Relaxed structures from a DFT study of Ge (Fd-3m); in biaxial tension in (100)

They can include metastable forms, forms that only their symmetry keeps from distorting, and reference structures, such as a clean host or a free molecule. Many lattices were held, and may come from another functional.

The crystal (Ge), relaxed in r2SCAN with its biaxial tensile strain held at 0.8% and its other strains free:
{"group": "I4_1/amd", "origin": 2, "cell": {"a": 4.049, "c": 5.649}, "sites": [["Ge", "4a", 0, 0.25, 0.875]]}

The crystal (Ge), relaxed in r2SCAN with its biaxial tensile strain held at 2% and its other strains free:
{"group": "I4_1/amd", "origin": 2, "cell": {"a": 4.097, "c": 5.602}, "sites": [["Ge", "4a", 0, 0.25, 0.875]]}

The crystal (Ge), relaxed in r2SCAN with its biaxial tensile strain held at 4% and its other strains free:
{"group": "I4_1/amd", "origin": 2, "cell": {"a": 4.178, "c": 5.52}, "sites": [["Ge", "4a", 0, 0.25, 0.875]]}

The crystal (Ge), relaxed in r2SCAN with its biaxial tensile strain held at 6% and its other strains free:
{"group": "I4_1/amd", "origin": 2, "cell": {"a": 4.258, "c": 5.435}, "sites": [["Ge", "4a", 0, 0.25, 0.875]]}

The crystal (Ge), relaxed in r2SCAN with its biaxial tensile strain held at 8% and its other strains free:
{"group": "I4_1/amd", "origin": 2, "cell": {"a": 4.338, "c": 5.345}, "sites": [["Ge", "4a", 0, 0.25, 0.875]]}

The crystal (Ge), relaxed in r2SCAN with its biaxial tensile strain held at 10% and its other strains free:
{"group": "I4_1/amd", "origin": 2, "cell": {"a": 4.419, "c": 5.243}, "sites": [["Ge", "4a", 0, 0.25, 0.875]]}

The crystal (Ge), relaxed in r2SCAN with its biaxial tensile strain held at 12% and its other strains free:
{"group": "I4_1/amd", "origin": 2, "cell": {"a": 4.499, "c": 5.125}, "sites": [["Ge", "4a", 0, 0.25, 0.875]]}

The crystal (Ge), relaxed in r2SCAN with its biaxial tensile strain held at 14% and its other strains free:
{"group": "I4_1/amd", "origin": 2, "cell": {"a": 4.579, "c": 4.98}, "sites": [["Ge", "4a", 0, 0.25, 0.875]]}

The crystal (Ge), relaxed in r2SCAN with its biaxial tensile strain held at 16% and its other strains free:
{"group": "I4_1/amd", "origin": 2, "cell": {"a": 4.66, "c": 4.801}, "sites": [["Ge", "4a", 0, 0.25, 0.875]]}

The crystal (Ge), relaxed in r2SCAN with its biaxial tensile strain held at 18% and its other strains free:
{"group": "I4_1/amd", "origin": 2, "cell": {"a": 4.74, "c": 4.605}, "sites": [["Ge", "4a", 0, 0.25, 0.875]]}

The crystal (Ge), relaxed in r2SCAN with its biaxial tensile strain held at 20% and its other strains free:
{"group": "I4_1/amd", "origin": 2, "cell": {"a": 4.82, "c": 4.293}, "sites": [["Ge", "4a", 0, 0.25, 0.875]]}

The crystal (Ge), relaxed in r2SCAN with its biaxial tensile strain held at 19% and its other strains free:
{"group": "I4_1/amd", "origin": 2, "cell": {"a": 4.78, "c": 4.454}, "sites": [["Ge", "4a", 0, 0.25, 0.875]]}

The crystal (Ge), relaxed in r2SCAN with its biaxial tensile strain held at 17.35% and its other strains free:
{"group": "I4_1/amd", "origin": 2, "cell": {"a": 4.714, "c": 4.676}, "sites": [["Ge", "4a", 0, 0.25, 0.875]]}

The crystal (Ge), relaxed in PBEsol with its biaxial tensile strain held at 0.8% and its other strains free:
{"group": "I4_1/amd", "origin": 2, "cell": {"a": 4.045, "c": 5.641}, "sites": [["Ge", "4a", 0, 0.25, 0.875]]}

The crystal (Ge), relaxed in PBEsol with its biaxial tensile strain held at 2% and its other strains free:
{"group": "I4_1/amd", "origin": 2, "cell": {"a": 4.093, "c": 5.589}, "sites": [["Ge", "4a", 0, 0.25, 0.875]]}

The crystal (Ge), relaxed in PBEsol with its biaxial tensile strain held at 4% and its other strains free:
{"group": "I4_1/amd", "origin": 2, "cell": {"a": 4.173, "c": 5.501}, "sites": [["Ge", "4a", 0, 0.25, 0.875]]}

The crystal (Ge), relaxed in PBEsol with its biaxial tensile strain held at 6% and its other strains free:
{"group": "I4_1/amd", "origin": 2, "cell": {"a": 4.254, "c": 5.406}, "sites": [["Ge", "4a", 0, 0.25, 0.875]]}

The crystal (Ge), relaxed in PBEsol with its biaxial tensile strain held at 8% and its other strains free:
{"group": "I4_1/amd", "origin": 2, "cell": {"a": 4.334, "c": 5.284}, "sites": [["Ge", "4a", 0, 0.25, 0.875]]}

The crystal (Ge), relaxed in PBEsol with its biaxial tensile strain held at 10% and its other strains free:
{"group": "I4_1/amd", "origin": 2, "cell": {"a": 4.414, "c": 5.144}, "sites": [["Ge", "4a", 0, 0.25, 0.875]]}

The crystal (Ge), relaxed in PBEsol with its biaxial tensile strain held at 12% and its other strains free:
{"group": "I4_1/amd", "origin": 2, "cell": {"a": 4.494, "c": 4.979}, "sites": [["Ge", "4a", 0, 0.25, 0.875]]}

The crystal (Ge), relaxed in PBEsol with its biaxial tensile strain held at 16% and its other strains free:
{"group": "I4_1/amd", "origin": 2, "cell": {"a": 4.655, "c": 4.477}, "sites": [["Ge", "4a", 0, 0.25, 0.875]]}

The crystal (Ge), relaxed in PBEsol with its biaxial tensile strain held at 14% and its other strains free:
{"group": "I4_1/amd", "origin": 2, "cell": {"a": 4.575, "c": 4.759}, "sites": [["Ge", "4a", 0, 0.25, 0.875]]}

The crystal (Ge), relaxed in PBEsol with its biaxial tensile strain held at 15% and its other strains free:
{"group": "I4_1/amd", "origin": 2, "cell": {"a": 4.615, "c": 4.645}, "sites": [["Ge", "4a", 0, 0.25, 0.875]]}

The crystal (Ge), relaxed in PBEsol with its biaxial tensile strain held at 15.75% and its other strains free:
{"group": "I4_1/amd", "origin": 2, "cell": {"a": 4.645, "c": 4.527}, "sites": [["Ge", "4a", 0, 0.25, 0.875]]}

The crystal (Ge), relaxed in PBEsol with its biaxial tensile strain held at 15.26% and its other strains free:
{"group": "I4_1/amd", "origin": 2, "cell": {"a": 4.625, "c": 4.609}, "sites": [["Ge", "4a", 0, 0.25, 0.875]]}

The crystal (Ge), relaxed in PBEsol with its biaxial tensile strain held at 15.5% and its other strains free:
{"group": "I4_1/amd", "origin": 2, "cell": {"a": 4.635, "c": 4.576}, "sites": [["Ge", "4a", 0, 0.25, 0.875]]}

The crystal (Ge), relaxed in RPBE with the lattice free:
{"group": "Fd-3m", "origin": 2, "cell": {"a": 5.818}, "sites": [["Ge", "8b", 0.125, 0.125, 0.625]]}

The crystal (Ge), relaxed in RPBE with its biaxial tensile strain held at 0.8% and its other strains free:
{"group": "I4_1/amd", "origin": 2, "cell": {"a": 4.147, "c": 5.785}, "sites": [["Ge", "4a", 0, 0.25, 0.875]]}

The crystal (Ge), relaxed in RPBE with its biaxial tensile strain held at 2% and its other strains free:
{"group": "I4_1/amd", "origin": 2, "cell": {"a": 4.196, "c": 5.739}, "sites": [["Ge", "4a", 0, 0.25, 0.875]]}

The crystal (Ge), relaxed in RPBE with its biaxial tensile strain held at 4% and its other strains free:
{"group": "I4_1/amd", "origin": 2, "cell": {"a": 4.279, "c": 5.663}, "sites": [["Ge", "4a", 0, 0.25, 0.875]]}

The crystal (Ge), relaxed in RPBE with its biaxial tensile strain held at 6% and its other strains free:
{"group": "I4_1/amd", "origin": 2, "cell": {"a": 4.361, "c": 5.581}, "sites": [["Ge", "4a", 0, 0.25, 0.875]]}

The crystal (Ge), relaxed in RPBE with its biaxial tensile strain held at 8% and its other strains free:
{"group": "I4_1/amd", "origin": 2, "cell": {"a": 4.443, "c": 5.493}, "sites": [["Ge", "4a", 0, 0.25, 0.875]]}

The crystal (Ge), relaxed in RPBE with its biaxial tensile strain held at 10% and its other strains free:
{"group": "I4_1/amd", "origin": 2, "cell": {"a": 4.525, "c": 5.401}, "sites": [["Ge", "4a", 0, 0.25, 0.875]]}

The crystal (Ge), relaxed in RPBE with its biaxial tensile strain held at 12% and its other strains free:
{"group": "I4_1/amd", "origin": 2, "cell": {"a": 4.608, "c": 5.293}, "sites": [["Ge", "4a", 0, 0.25, 0.875]]}

The crystal (Ge), relaxed in RPBE with its biaxial tensile strain held at 14% and its other strains free:
{"group": "I4_1/amd", "origin": 2, "cell": {"a": 4.69, "c": 5.153}, "sites": [["Ge", "4a", 0, 0.25, 0.875]]}

The crystal (Ge), relaxed in RPBE with its biaxial tensile strain held at 18% and its other strains free:
{"group": "I4_1/amd", "origin": 2, "cell": {"a": 4.854, "c": 4.729}, "sites": [["Ge", "4a", 0, 0.25, 0.875]]}

The crystal (Ge), relaxed in RPBE with its biaxial tensile strain held at 16% and its other strains free:
{"group": "I4_1/amd", "origin": 2, "cell": {"a": 4.772, "c": 4.963}, "sites": [["Ge", "4a", 0, 0.25, 0.875]]}

The crystal (Ge), relaxed in RPBE with its biaxial tensile strain held at 19% and its other strains free:
{"group": "I4_1/amd", "origin": 2, "cell": {"a": 4.896, "c": 4.555}, "sites": [["Ge", "4a", 0, 0.25, 0.875]]}

The crystal (Ge), relaxed in RPBE with its biaxial tensile strain held at 17.02% and its other strains free:
{"group": "I4_1/amd", "origin": 2, "cell": {"a": 4.814, "c": 4.86}, "sites": [["Ge", "4a", 0, 0.25, 0.875]]}
